Relaxed structures: amorphous SiO2/HfO2 with an oxide layer of 75% Ti and 25% U

Each slab has the added oxide between SiO2 below and HfO2 above. Learned potentials melted, quenched and relaxed it. DFT then relaxed only its middle, for up to 12 steps.

A slab (Hf24O114Si24Ti6U2), relaxed in r2SCAN:
170
Lattice="10.5 0 0 0 10.5 0 0 0 29" pbc="T T F"
O 2.804 2.815 5.113
O 8.186 3.61 5.095
O 4.209 0.537 5.324
O 5.684 2.677 5.261
O 0.268 4.088 5.434
O 9.304 6.249 5.351
O 7.726 0.898 5.479
O 0.856 7.983 5.536
Si 4.201 2.12 5.686
Si 7.235 2.443 5.769
Si 9.264 4.665 5.768
O 3.549 8.567 5.844
O 8.827 8.846 5.777
O 6.186 9.282 5.757
Si 1.425 3.113 6.005
Si 9.853 7.605 6.087
Si 4.667 9.713 6.145
Si 7.643 9.903 6.17
O 0.707 1.694 6.399
Si 2.077 8.446 6.52
O 1.689 9.894 7.124
O 4.124 2.274 7.292
O 8.797 4.752 7.322
O 7.365 2.613 7.391
O 1.978 3.761 7.39
Si 0.971 0.713 7.682
O 10.065 7.369 7.714
O 4.688 10.034 7.734
O 2.145 7.383 7.752
O 7.71 10.076 7.781
Si 2.926 2.761 8.259
Si 7.881 3.848 8.309
O 10.11 0.345 8.444
Si 6.17 10.096 8.579
O 1.993 1.491 8.689
Si 0.854 7.152 8.717
O 6.674 4.525 9.152
O 6.219 0.883 9.543
O 9.08 3.764 9.503
O 0.657 5.702 9.47
O 5.93 8.779 9.482
O 3.363 3.484 9.609
O 0.635 8.438 9.685
Si 10.374 9.876 9.765
Si 10.174 4.67 10.339
O 8.948 9.811 10.487
Si 6.39 5.253 10.589
O 6.873 6.796 10.559
O 0.849 0.236 10.691
O 3.719 0.207 10.771
O 4.808 5.225 10.853
Si 6.104 8.168 10.964
Si 3.931 3.891 11.068
O 0.451 3.57 11.264
Si 2.256 0.262 11.449
Hf 5.489 0.914 11.356
O 9.48 5.691 11.413
O 4.91 2.734 11.591
O 6.739 9.466 11.794
O 7.193 4.641 11.891
O 4.804 7.865 11.881
Ti 8.418 10.296 12.128
O 2.128 1.667 12.224
O 2.76 4.188 12.155
O 7.307 1.375 12.391
Si 1.525 3.15 12.417
O 2.267 9.463 12.422
Si 8.314 5.631 12.534
O 7.751 7.068 13.019
O 9.175 9.163 13.247
Hf 3.876 8.908 13.277
O 4.803 0.166 13.431
O 9.331 1.125 13.459
Si 7.807 1.871 13.964
O 0.972 3.059 13.959
O 9.007 5.299 14.002
O 6.374 2.748 14.199
Ti 9 7.73 14.263
O 3.591 2.54 14.447
O 0.305 7.615 14.445
Ti 0.202 1.425 14.74
Ti 5.149 1.554 14.686
O 1.015 10.313 14.66
O 2.833 8.334 14.837
O 8.776 2.905 14.86
O 7.234 0.611 14.976
Si 1.291 8.729 15.126
Si 8.743 4.444 15.395
O 8.344 8.558 15.798
O 7.324 4.84 16.044
U 2.877 3.342 16.117
O 9.587 0.861 16.223
O 4.49 4.459 16.197
O 5.343 8.353 16.197
O 4.702 1.47 16.429
O 9.941 4.753 16.391
Ti 8.111 10.237 16.362
O 1.241 2.013 16.462
O 0.957 8.652 16.704
O 1.895 4.674 17.083
Hf 6.034 4.93 17.509
O 7.105 6.784 17.825
O 6.795 10.31 17.768
U 5.648 8.312 17.987
Hf 10.467 1.325 18.119
O 6.401 3.003 18.081
O 9.228 9.976 18.137
O 9.195 2.976 18.172
O 4.53 6.419 18.158
O 4.216 10.006 18.241
O 3.648 2.913 18.277
Hf 0.086 4.584 18.289
Hf 5.137 1.432 18.426
O 9.876 6.568 18.408
Hf 0.176 8.459 18.468
O 1.172 10.4 18.937
O 1.096 2.743 19.095
O 1.843 7.98 19.422
O 6.922 4.934 19.497
O 1.718 5.041 19.593
Hf 8.203 6.542 19.618
Hf 7.838 3.076 19.65
Hf 3.184 6.428 19.688
O 6.808 8.393 19.699
Hf 2.908 9.857 19.728
Hf 7.957 10.18 19.738
Ti 2.713 3.336 19.805
O 6.687 1.28 19.898
O 9.313 1.241 20.095
O 3.836 1.256 20.136
O 9.344 4.737 20.119
O 4.095 4.671 20.234
O 4.198 8.24 20.173
O 9.333 8.376 20.174
O 2.91 3.014 21.803
O 8.16 3.022 21.806
O 2.915 6.52 21.802
O 8.163 6.519 21.808
O 2.913 10.025 21.806
O 8.164 10.019 21.807
O 0.188 3.02 22.002
O 5.438 3.017 22
O 0.191 6.518 21.996
O 5.441 6.52 22.003
O 0.19 10.019 22.004
O 5.443 10.02 21.997
Hf 4.324 1.268 22.29
Hf 9.576 1.268 22.29
Hf 4.327 4.768 22.286
Hf 9.574 4.769 22.291
Hf 4.329 8.27 22.288
Hf 9.577 8.268 22.291
Hf 1.662 3.017 23.39
Hf 6.909 3.018 23.39
Hf 1.663 6.517 23.385
Hf 6.913 6.518 23.393
Hf 1.662 10.018 23.392
Hf 6.912 10.019 23.39
O 0.514 1.269 23.818
O 2.955 1.27 23.766
O 5.762 1.268 23.817
O 8.204 1.271 23.761
O 0.515 4.771 23.816
O 2.957 4.768 23.756
O 5.764 4.768 23.815
O 8.206 4.77 23.766
O 0.516 8.266 23.817
O 2.957 8.27 23.758
O 5.765 8.272 23.818
O 8.207 8.268 23.764

A slab (Hf24O114Si24Ti6U2), relaxed in r2SCAN:
170
Lattice="10.5 0 0 0 10.5 0 0 0 29" pbc="T T F"
O 7.322 1.73 5.103
O 6.641 9.567 5.183
O 9.236 10.458 5.212
O 0.609 8.67 5.328
O 7.77 4.581 5.421
O 7.495 7.1 5.369
O 1.306 0.767 5.571
O 10.034 6.24 5.634
Si 7.697 0.242 5.655
O 2.22 6.694 5.828
O 4.83 7.526 5.771
Si 6.352 8.117 5.915
Si 0.179 10.134 5.866
O 3.028 2.708 6.042
Si 7.357 3.101 6.009
Si 8.454 5.959 6.011
O 4.219 4.967 6.131
Si 0.727 7.261 6.129
Si 3.73 6.478 6.395
O 5.844 3.1 6.627
Si 1.938 1.7 6.744
Si 4.263 3.494 6.798
O 8.655 2.882 6.938
O 7.672 0.173 7.289
O 0.671 2.4 7.544
O 6.643 8.289 7.498
O 0.143 10.117 7.496
O 8.443 6.073 7.644
O 0.541 7.594 7.729
O 2.887 0.908 7.83
O 3.634 6.554 7.993
Si 9.725 2.888 8.126
Si 7.491 9.409 8.298
O 3.903 3.24 8.39
Si 0.024 8.908 8.577
O 10.012 4.357 8.76
O 8.918 8.877 8.855
Si 3.52 1.813 9.052
Si 8.912 5.517 9.122
O 9.252 1.975 9.388
Si 3.782 6.536 9.601
O 6.568 9.686 9.577
O 4.742 1.041 9.729
O 7.54 4.852 9.783
O 0.896 9.029 9.857
O 2.454 2.392 10.124
O 5.339 6.317 10.067
O 2.847 5.304 10.157
O 3.286 7.99 10.196
O 9.54 6.51 10.261
Si 5.957 0.324 10.518
Si 6.203 5.052 10.658
O 7.19 1.314 10.839
Si 2.417 3.866 10.812
O 5.025 3.899 10.823
Si 8.782 1.587 10.886
Si 2.02 8.683 10.953
O 0.814 4.073 11.096
O 9.783 0.389 11.392
O 1.95 10.14 11.71
O 1.398 7.528 11.905
O 5.417 10.232 11.905
O 8.808 2.738 12.047
Ti 10.132 6.664 12.074
O 3.064 3.657 12.312
O 6.443 4.963 12.305
Si 0.601 0.318 12.372
Si 4.681 4.306 12.438
O 9.184 5.191 12.634
O 0.946 1.849 12.775
U 0.109 3.751 12.972
O 4.08 5.737 13.014
O 3.497 8.414 12.994
O 9.454 7.85 13.233
O 1.02 5.676 13.251
Ti 2.671 6.797 13.404
Ti 4.459 9.85 13.383
O 5.184 3.194 13.532
Hf 7.306 3.276 13.716
O 0.242 10.018 13.731
O 3.409 0.877 13.819
O 7.16 1.481 14.315
Si 9.716 8.957 14.421
O 9.288 3.344 14.514
U 3.38 2.518 14.826
O 1.275 3.454 14.92
O 5.402 9.625 14.864
O 8.317 9.565 14.876
O 2.533 7.13 15.154
O 6.84 3.96 15.579
Hf 6.907 0.056 15.754
O 3.707 4.042 15.786
O 10.408 8.371 15.783
O 5.17 1.839 16.099
Ti 10.397 3.23 16.093
O 2.671 1.36 16.403
O 9.908 1.589 16.473
Si 6.349 2.873 16.621
O 9.431 4.786 16.61
Hf 1.545 7.708 16.744
O 7.446 1.762 17.088
O 7.532 9.537 17.588
O 2.493 6.31 17.941
O 5.118 10.378 17.949
Hf 3.903 1.414 17.957
O 5.631 3.381 18.033
O 5.281 6.491 18.026
O 0.033 6.855 17.989
O 0.191 3.293 18.13
O 1.96 9.025 18.187
O 3.042 3.276 18.276
Ti 9.297 5.033 18.331
Hf 9.196 1.707 18.368
Hf 9.008 8.4 18.381
O 9.916 10.255 18.433
Hf 4.026 5.028 18.457
O 8.092 6.422 18.556
O 8.176 3.644 19.008
O 2.439 1.166 19.402
Hf 6.393 10.078 19.42
Hf 1.56 3.127 19.623
Hf 1.304 6.539 19.622
Hf 6.364 6.834 19.579
Hf 1.065 10.181 19.557
O 7.614 1.302 19.688
Ti 6.552 2.903 19.761
O 7.759 8.53 19.882
O 5.188 1.591 20.001
O 2.61 4.976 20.038
O 10.495 5.044 19.989
O 0.015 1.571 20.071
O 5.438 4.91 20.078
O 0.117 8.343 20.088
O 5.219 8.467 20.086
O 1.179 3.195 21.72
O 6.428 3.2 21.713
O 1.181 6.7 21.719
O 6.429 6.696 21.711
O 1.181 10.197 21.723
O 6.43 10.197 21.713
O 3.898 3.197 21.905
O 9.153 3.199 21.913
O 3.903 6.698 21.913
O 9.151 6.701 21.907
O 3.902 10.2 21.906
O 9.155 10.197 21.913
Hf 5.018 1.449 22.192
Hf 10.27 1.449 22.205
Hf 5.016 4.947 22.195
Hf 10.266 4.951 22.198
Hf 5.019 8.45 22.192
Hf 10.271 8.448 22.204
Hf 2.432 3.196 23.303
Hf 7.679 3.197 23.299
Hf 2.432 6.697 23.303
Hf 7.679 6.697 23.298
Hf 2.437 10.197 23.304
Hf 7.682 10.196 23.299
O 1.138 1.449 23.68
O 3.582 1.448 23.722
O 8.827 1.448 23.726
O 6.386 1.45 23.666
O 3.577 4.944 23.723
O 6.382 4.948 23.67
O 1.135 4.952 23.671
O 8.825 4.95 23.722
O 1.14 8.447 23.678
O 6.387 8.449 23.667
O 8.828 8.446 23.726
O 3.583 8.451 23.722

A slab (Hf24O114Si24Ti6U2), relaxed in r2SCAN:
170
Lattice="10.5 0 0 0 10.5 0 0 0 29" pbc="T T F"
O 9.89 1.242 5.016
O 2.17 0.05 5.056
O 4.675 0.869 5.082
O 7.197 1.579 5.259
O 4.207 8.718 5.418
O 5.341 3.475 5.537
Si 0.76 0.581 5.709
Si 3.661 10.243 5.686
Si 5.706 1.906 5.801
O 4.379 6.017 5.795
O 2.787 3.875 5.898
Si 8.631 1.666 6.009
Si 4.265 4.461 6.25
Si 4.683 7.5 6.408
O 0.191 9.733 6.416
O 1.183 1.843 6.634
O 8.65 3.185 6.598
O 0.354 4.46 6.566
O 6.298 7.531 6.67
Si 1.56 3.396 6.846
O 8.454 5.859 6.973
Si 9.352 4.511 7.202
O 8.646 0.603 7.251
O 3.704 10.429 7.311
O 5.608 1.663 7.418
Si 7.62 7.162 7.557
O 8.622 8.437 7.554
Si 9.533 9.768 7.558
O 3.813 7.754 7.764
O 4.452 4.374 7.875
Si 4.726 0.668 8.341
O 2.054 3.38 8.391
O 9.582 4.357 8.798
O 10.311 10.06 8.95
Si 3.248 4.272 8.99
O 7.088 6.816 9.025
O 2.624 5.742 9.064
O 5.93 10.376 9.115
Si 3.249 7.212 9.195
O 4.045 1.395 9.609
O 1.991 7.98 9.906
O 4.575 7.114 10.106
Si 9.816 4.66 10.339
O 0.001 6.109 10.332
Si 6.083 6.539 10.257
O 8.212 10.441 10.332
Si 6.719 0.497 10.417
O 6.004 4.919 10.425
O 3.57 3.712 10.473
Si 9.75 10.016 10.472
O 6.742 2.176 10.566
Si 0.74 7.44 10.85
O 10.037 8.505 10.938
Si 3.671 2.174 10.987
O 8.373 4.43 11.034
Si 6.916 3.753 11.132
O 0.216 3.655 11.261
O 2.322 1.417 11.392
O 6.665 7.423 11.467
O 10.374 0.461 11.617
O 6.042 10.172 11.657
O 1.294 7.177 12.336
O 4.518 2.153 12.389
Si 6.415 8.745 12.365
Ti 1.204 1.031 12.685
O 6.495 3.766 12.692
Si 10.371 3.637 12.87
O 7.897 8.964 13.037
O 9.084 2.685 13.191
O 10.331 5.134 13.445
O 1.147 2.769 13.54
Si 5.522 2.784 13.524
O 5.356 8.417 13.513
O 1.901 10.329 13.79
Ti 0.798 6.673 13.988
O 6.472 1.664 14.258
O 4.678 3.669 14.624
O 10.032 7.818 14.579
O 9.116 0.134 14.734
Ti 8.458 1.785 14.691
O 2.289 7.578 14.718
Ti 8.521 8.851 14.669
Ti 2.417 9.258 15.213
O 4.488 6.168 15.339
O 7.398 7.314 15.299
Hf 5.377 7.903 15.417
O 1.4 5.006 15.459
O 9.987 2.64 15.602
O 4.181 9.494 15.833
O 6.869 9.684 15.753
U 1.605 3.246 15.868
Si 4.817 4.702 15.922
O 1.946 1.535 16.216
O 4.537 1.813 16.366
O 7.704 2.142 16.439
U 5.859 0.637 16.601
O 6.251 4.805 16.634
O 1.321 9.218 16.622
O 8.985 4.936 16.693
O 3.637 4.216 17.024
Hf 7.614 6.308 17.023
Ti 9.072 3.258 17.166
O 5.923 7.489 17.574
O 0.468 3.452 17.818
O 9.047 7.608 17.904
Hf 0.324 8.788 18.21
O 9.894 0.003 18.259
O 7.047 0.137 18.268
O 4.382 10.463 18.457
O 5.499 3.013 18.845
O 3.785 6.369 18.868
O 8.588 3.211 18.983
Hf 3.797 4.12 19.081
O 0.625 6.91 19.127
O 7.421 5.875 19.217
O 2.363 2.333 19.387
Hf 5.71 7.053 19.498
O 1.959 9.084 19.533
Hf 2.93 0.427 19.739
Hf 8.808 0.125 19.844
Hf 0.51 3.412 19.786
Hf 9.119 6.852 19.842
Hf 5.853 10.273 19.885
O 2.075 4.855 20.038
Hf 2.369 6.977 20.048
O 7.09 8.611 20.017
Hf 6.938 3.345 20.07
O 7.178 1.354 20.447
O 10.149 1.588 20.444
O 5.193 5.031 20.416
O 4.553 8.564 20.43
O 9.752 8.777 20.367
O 4.544 1.252 20.549
O 9.892 5.051 20.46
O 8.545 3.329 22.046
O 8.539 6.839 22.047
O 8.535 10.34 22.045
O 3.294 3.335 22.05
O 3.287 6.845 22.054
O 3.285 10.342 22.051
O 0.572 3.337 22.238
O 5.822 3.337 22.238
O 0.565 6.839 22.245
O 5.814 6.84 22.248
O 0.563 10.34 22.245
O 5.813 10.338 22.247
Hf 4.701 1.589 22.534
Hf 9.951 1.589 22.531
Hf 4.705 5.086 22.535
Hf 9.956 5.085 22.529
Hf 4.698 8.591 22.539
Hf 9.95 8.59 22.531
Hf 2.038 3.337 23.633
Hf 7.289 3.334 23.63
Hf 2.036 6.839 23.636
Hf 7.289 6.837 23.632
Hf 2.034 10.34 23.635
Hf 7.286 10.338 23.631
O 3.329 1.589 24.008
O 8.579 1.584 24.004
O 3.333 5.088 24.004
O 8.584 5.083 23.998
O 3.328 8.594 24.011
O 8.579 8.589 24.002
O 0.887 1.592 24.06
O 6.139 1.59 24.059
O 0.892 5.086 24.059
O 6.144 5.085 24.059
O 0.887 8.589 24.059
O 6.139 8.588 24.062

A slab (Hf24O114Si24Ti6U2), relaxed in r2SCAN:
170
Lattice="10.5 0 0 0 10.5 0 0 0 29" pbc="T T F"
O 2.688 8.373 5.061
O 5.634 8.903 5.101
O 8.114 7.74 5.159
O 8.917 5.226 5.394
O 0.233 7.231 5.383
O 9.83 2.774 5.606
O 2.514 5.866 5.731
O 7.098 3.295 5.81
Si 9.237 6.753 5.821
Si 4.132 8.754 5.763
O 1.936 1.716 5.882
Si 1.753 7.309 5.909
Si 7.04 8.724 5.905
O 4.581 2.198 6.071
Si 8.638 3.799 6.107
O 4.945 4.82 6.052
O 7.721 10.191 6.125
Si 0.407 1.832 6.433
O 3.812 10.216 6.371
O 10.269 0.332 6.478
Si 5.612 3.394 6.475
Si 3.354 1.25 6.583
Si 3.883 5.871 6.627
O 4.424 7.41 6.651
Si 8.854 0.055 7.237
O 9.16 6.843 7.444
O 6.888 8.104 7.427
O 1.863 7.658 7.528
O 8.757 3.938 7.734
O 0.353 2.418 7.972
O 8.46 1.379 8.087
O 5.71 3.415 8.079
O 3.043 1.366 8.151
O 3.432 5.638 8.181
Si 8.254 7.881 8.299
O 9.001 9.326 8.281
Si 9.342 2.672 8.565
Si 2.546 6.866 8.806
Si 6.295 3.616 9.545
Si 2.75 1.25 9.748
O 7.595 4.565 9.717
O 1.326 6.246 9.738
O 7.871 7.263 9.732
O 3.3 7.869 9.845
O 1.167 1.17 10.138
O 9.641 2.919 10.117
O 6.687 2.148 10.205
O 5.145 4.576 10.165
O 3.455 10.389 10.246
O 3.408 2.455 10.645
Si 7.992 5.872 10.579
Si 10.36 1.686 10.93
O 9.069 0.684 10.957
Si 2.992 9.021 10.968
O 9.511 5.788 11.063
Si 0.637 5.889 11.171
Si 7.548 1.262 11.3
O 1.444 9.18 11.419
O 1.145 4.42 11.627
Si 5.352 5.115 11.664
O 6.84 5.828 11.764
O 6.841 10.409 11.867
O 4.205 6.15 12.11
Si 3.883 2.635 12.195
O 0.264 2.143 12.425
O 5.096 3.696 12.443
O 1.002 6.842 12.417
O 3.88 8.854 12.373
O 7.769 2.251 12.565
O 9.184 8.49 12.591
O 4.381 1.199 12.722
Si 1.13 3.434 12.888
Ti 0.462 8.577 12.867
O 2.665 3.042 13.178
Hf 7.657 9.383 13.411
Ti 4.528 7.191 13.563
Ti 4.767 10.196 13.565
O 5.928 8.497 13.722
O 0.601 10.056 13.994
O 0.531 4.016 14.293
O 5.752 5.939 14.295
O 6.368 0.44 14.449
Hf 7.357 2.216 14.453
O 3.232 7.236 14.77
O 7.934 4.277 14.906
O 0.467 7.654 14.923
O 5.628 3.273 14.965
O 9.378 2.005 15.118
Si 6.372 4.769 15.133
O 3.794 10.092 15.068
O 8.519 9.883 15.182
Hf 10.486 0.071 15.768
U 9.98 3.642 16.057
U 1.618 7.057 16.229
O 0.992 1.771 16.487
O 7.259 1.921 16.53
O 10.46 5.373 16.477
O 6.11 4.886 16.725
O 5.787 8.92 16.696
O 1.401 9.41 16.688
Ti 4.158 9.593 16.802
Hf 7.191 10.431 16.864
Hf 5.448 2.773 17.04
O 2.521 5.744 17.029
O 5.161 0.765 17.313
O 9.162 10.488 17.499
O 3.274 8.073 17.744
O 3.56 3.156 17.758
O 8.7 3.991 17.825
O 8.292 6.956 18.169
Hf 2.007 1.833 18.271
O 3.234 0.052 18.358
Hf 7.163 5.402 18.424
O 0.384 7.966 18.559
O 0.728 3.205 18.725
Ti 1.651 9.272 18.683
O 6.991 0.271 18.939
O 5.952 3.302 18.888
O 0.725 0.332 19.148
O 5.346 5.834 19.19
Hf 9.073 0.215 19.512
Hf 5.032 0.288 19.59
Hf 4.174 3.96 19.638
Ti 9.515 7.156 19.569
Hf 4.023 7.305 19.573
Hf 9.665 3.886 19.692
O 0.03 5.686 19.744
O 5.204 8.927 19.682
O 3.323 2.07 20.065
O 8.655 2.074 20.127
O 3.021 5.534 20.114
O 8.084 5.295 20.172
O 2.591 8.739 20.168
O 8.639 8.893 20.155
O 4.295 0.236 21.761
O 9.544 0.238 21.76
O 4.29 3.746 21.758
O 9.541 3.739 21.761
O 4.296 7.238 21.758
O 9.545 7.241 21.758
O 1.771 7.242 21.95
O 1.768 0.24 21.956
O 7.018 0.239 21.952
O 1.765 3.739 21.956
O 7.015 3.74 21.955
O 7.02 7.241 21.957
Hf 2.881 1.99 22.245
Hf 8.132 1.99 22.244
Hf 2.884 5.491 22.242
Hf 8.132 5.49 22.244
Hf 2.887 8.991 22.244
Hf 8.137 8.99 22.245
Hf 0.299 0.237 23.344
Hf 5.552 0.238 23.342
Hf 0.295 3.739 23.344
Hf 5.544 3.74 23.342
Hf 0.302 7.24 23.34
Hf 5.549 7.24 23.344
O 4.255 1.996 23.713
O 9.504 1.991 23.717
O 4.252 5.493 23.719
O 9.505 5.493 23.715
O 4.26 8.989 23.718
O 9.511 8.991 23.718
O 1.445 1.989 23.771
O 6.695 1.988 23.767
O 1.446 5.49 23.765
O 6.694 5.489 23.768
O 1.452 8.988 23.767
O 6.701 8.991 23.77

A slab (Hf24O114Si24Ti6U2), relaxed in r2SCAN:
170
Lattice="10.5 0 0 0 10.5 0 0 0 30" pbc="T T F"
O 8.064 9.692 5.497
O 6.904 7.275 5.738
O 8.141 2.042 5.938
O 1.685 6.778 6.008
O 9.667 7.594 6.012
O 1.143 9.414 6.002
O 4.306 6.373 6.134
Si 8.178 8.204 6.202
O 1.596 1.596 6.316
O 2.412 4.269 6.376
Si 8.206 0.493 6.492
Si 0.683 7.931 6.536
O 10.346 3.455 6.69
Si 2.838 5.842 6.661
Si 5.647 7.048 6.79
Si 0.858 0.258 6.883
Si 1.409 3.101 6.949
O 9.749 0.4 7.006
Si 8.802 3.103 7.015
O 8.108 4.556 7.189
O 5.395 8.51 7.519
O 6.993 0.261 7.586
O 7.948 8.412 7.822
O 6.148 6.028 7.938
O 0.767 7.976 8.166
O 2.857 6.079 8.255
Si 6.639 9.309 8.255
O 8.52 2.298 8.411
O 1.36 10.481 8.406
O 1.627 2.932 8.536
Si 7.375 5.182 8.507
O 8.444 6.093 9.319
Si 0.899 9.18 9.257
O 6.852 3.969 9.441
Si 2.577 2.706 9.816
Si 7.756 2.659 9.79
Si 3.15 5.64 9.844
O 9.872 9.337 9.845
O 6.409 9.46 9.826
O 3.432 4.049 9.931
O 6.712 1.548 10.293
O 3.013 1.385 10.415
O 4.455 6.227 10.629
O 1.845 9.217 10.557
O 1.812 5.934 10.751
Si 6.667 0.1 10.948
O 8.928 2.837 10.88
Si 8.458 6.303 10.926
O 0.435 1.077 11.172
O 0.942 3.573 11.411
O 7.024 5.779 11.408
Si 9.316 9.214 11.359
O 9.743 5.536 11.489
O 8.553 7.807 11.507
Si 10.248 2.429 11.734
Si 1.3 10.28 11.695
O 8.104 10.271 11.685
Si 0.786 5.187 11.774
Si 5.522 6.145 11.871
O 5.636 10.38 12.162
O 5.609 7.683 12.419
O 0.049 9.416 12.387
O 2.458 0.131 12.696
O 5.268 5.199 13.129
O 9.879 2.389 13.279
O 1.012 5.517 13.337
U 6.241 9.056 13.664
Si 3.238 0.132 14.074
O 4.225 1.39 14.274
O 7.647 3.731 14.259
O 4.078 9.263 14.275
O 7.453 7.843 14.463
Ti 6.261 4.751 14.677
O 1.61 7.62 14.73
O 7.045 10.428 14.677
Si 0.725 6.262 14.767
Ti 8.957 2.596 14.899
O 9.691 6.514 15.136
O 2.097 0.187 15.221
O 9.723 0.696 15.326
O 4.412 6.771 15.411
O 5.214 3.602 15.53
Si 4.19 2.352 15.58
O 2.693 2.989 15.573
O 10.099 3.657 15.754
O 1.436 5.489 16.029
O 6.977 5.724 16.096
U 3.177 7.923 16.086
O 7.742 1.818 16.212
Ti 8.24 0.112 16.417
Ti 0.718 0.183 16.359
Ti 1.305 3.615 16.45
Hf 8.232 7.161 16.418
O 4.549 9.211 16.841
O 4.541 1.545 16.923
O 9.868 9.328 16.867
O 7.314 8.934 17.055
O 1.811 9.04 17.121
O 0.769 1.846 17.18
O 9.444 6.924 18.189
O 8.907 0.72 18.337
O 1.656 4.054 18.29
O 4.259 7.038 18.342
O 6.835 6.986 18.435
Hf 5.673 8.784 18.383
O 6.77 3.729 18.542
O 4.249 3.824 18.503
Hf 5.44 2.109 18.591
O 1.466 6.998 18.646
Hf 0.246 8.653 18.601
O 6.257 0.233 18.721
O 9.667 3.54 18.717
O 0.935 0.109 18.854
Hf 0.169 5.364 18.933
Hf 5.432 5.4 18.885
Ti 10.36 1.761 19.013
O 3.914 9.157 19.706
O 3.852 1.737 19.839
O 9.182 8.931 19.918
Hf 7.851 0.174 20.017
Hf 2.813 3.689 19.961
Hf 8.08 7.175 20.032
Hf 2.945 7.261 19.994
Hf 2.586 0.146 20.059
Hf 8.093 3.618 20.071
O 3.956 5.472 20.331
O 9.185 5.452 20.322
O 1.386 2.041 20.414
O 6.699 8.808 20.442
O 9.198 1.805 20.49
O 6.675 1.982 20.48
O 1.405 5.285 20.522
O 6.667 5.424 20.513
O 1.478 8.799 20.494
O 2.571 0.149 22.138
O 7.82 0.155 22.145
O 2.571 3.656 22.139
O 7.827 3.652 22.147
O 7.826 7.146 22.143
O 2.575 7.151 22.139
O 0.041 0.152 22.33
O 5.295 0.155 22.341
O 0.047 3.656 22.343
O 5.296 3.652 22.332
O 0.047 7.155 22.335
O 5.299 7.152 22.34
Hf 1.156 1.902 22.619
Hf 6.411 1.904 22.63
Hf 1.162 5.406 22.624
Hf 6.413 5.401 22.627
Hf 1.161 8.906 22.62
Hf 6.409 8.903 22.627
Hf 3.82 0.152 23.725
Hf 9.074 0.151 23.727
Hf 3.823 3.651 23.723
Hf 9.075 3.653 23.733
Hf 3.823 7.151 23.726
Hf 9.076 7.152 23.728
O 2.524 1.902 24.091
O 7.777 1.906 24.106
O 10.219 1.898 24.147
O 2.525 5.407 24.101
O 4.967 5.398 24.146
O 7.778 5.402 24.105
O 2.528 8.904 24.095
O 7.78 8.902 24.097
O 10.222 8.905 24.148
O 4.965 1.907 24.151
O 10.221 5.407 24.152
O 4.969 8.901 24.151
